Relaxed structures from a DFT study of one impact of a neutral 25 eV He atom on bare W(100); incident along the normal, on a line that passes 1.46 Å from W at the top and 1.59 Å from W at the top

They can include metastable forms, forms that only their symmetry keeps from distorting, and reference structures, such as a clean host or a free molecule. Many lattices were held, and may come from another functional. Learned potentials proposed many of the starting structures, and made any amorphous part.

A slab after an impact (64 W atoms), relaxed in RPBE with the first 8 atoms held:
64
Lattice="0 8.9415 0 -8.9415 -4.4708 0 0 0 25.1" pbc="T T F"
W -4.471 -2.235 2
W -6.706 0 2
W -2.235 0 2
W -4.471 2.235 2
W 0 2.235 2
W -6.706 4.471 2
W -2.235 4.471 2
W 0 6.706 2
W -6.706 -2.236 3.435
W -4.471 0 3.435
W 0 0 3.435
W -6.706 2.235 3.435
W -2.236 2.235 3.435
W -4.471 4.471 3.434
W 0 4.471 3.434
W -2.236 6.705 3.435
W -4.471 -2.236 5.105
W -6.707 0.001 5.104
W -2.236 0 5.104
W -4.47 2.234 5.105
W 0 2.235 5.104
W -6.707 4.471 5.104
W -2.236 4.471 5.104
W 0 6.706 5.105
W -6.708 -2.234 6.679
W -4.47 -0.002 6.679
W -6.708 2.237 6.679
W -2.237 2.236 6.679
W -8.941 4.47 6.68
W -4.47 4.469 6.678
W 0.001 4.469 6.679
W -2.237 6.708 6.679
W -4.473 -2.237 8.306
W -6.706 0.001 8.306
W -2.235 0 8.307
W -4.473 2.234 8.307
W -0.002 2.235 8.307
W -6.705 4.472 8.306
W -2.235 4.471 8.307
W -0.002 6.705 8.307
W -8.929 -4.464 9.898
W -6.721 -2.239 9.898
W -8.929 0.006 9.899
W -4.457 0.003 9.897
W -6.723 2.232 9.899
W -2.251 2.229 9.899
W -4.457 4.474 9.898
W -2.25 6.7 9.898
W -4.508 -2.238 11.525
W -6.669 0.001 11.527
W -2.199 -0.003 11.528
W -4.511 2.231 11.527
W -0.04 2.238 11.528
W -6.669 4.472 11.529
W -2.201 4.467 11.527
W -0.04 6.707 11.529
W -6.979 -2.214 13.054
W -8.669 -0.004 13.057
W -4.202 -0.025 13.057
W -2.51 2.238 13.056
W -6.981 2.255 13.056
W -4.202 4.449 13.054
W -8.673 4.464 13.058
W -2.508 6.709 13.053
